Relaxed crystal structures

La4P3Se (Cmmm), relaxed in r2SCAN+rVV10:
{"group": "Cmmm", "cell": {"a": 8.572, "b": 12.105, "c": 4.277}, "sites": [["La", "4g", 0.2592, 0, 0], ["La", "4j", 0, 0.254, 0.5], ["P", "2c", 0.5, 0, 0.5], ["P", "4e", 0.25, 0.25, 0], ["Se", "2d", 0, 0, 0.5]]}

NiRuP6 (C2/m), relaxed in r2SCAN+rVV10:
{"group": "C2/m", "cell": {"a": 11.075, "b": 7.915, "c": 7.886, "beta": 134.58}, "sites": [["Ni", "4e", 0.25, 0.25, 0], ["Ru", "4f", 0.25, 0.25, 0.5], ["P", "4i", 0.1461, 0, 0.2856], ["P", "4i", 0.1474, 0, 0.0035], ["P", "8j", 0.0019, 0.3581, 0.8545], ["P", "8j", 0.1419, 0.1471, 0.6455]]}

BaCoRuP2 (I-4m2), relaxed in r2SCAN+rVV10:
{"group": "I-4m2", "cell": {"a": 3.847, "c": 12.582}, "sites": [["Ba", "2a", 0, 0, 0], ["Co", "2c", 0, 0.5, 0.25], ["Ru", "2d", 0, 0.5, 0.75], ["P", "4e", 0, 0, 0.3442]]}

SrIrP (P213), relaxed in r2SCAN+rVV10:
{"group": "P2_13", "cell": {"a": 6.319}, "sites": [["Sr", "4a", 0.1209, 0.1209, 0.1209], ["Ir", "4a", 0.4088, 0.4088, 0.4088], ["P", "4a", 0.8392, 0.8392, 0.8392]]}
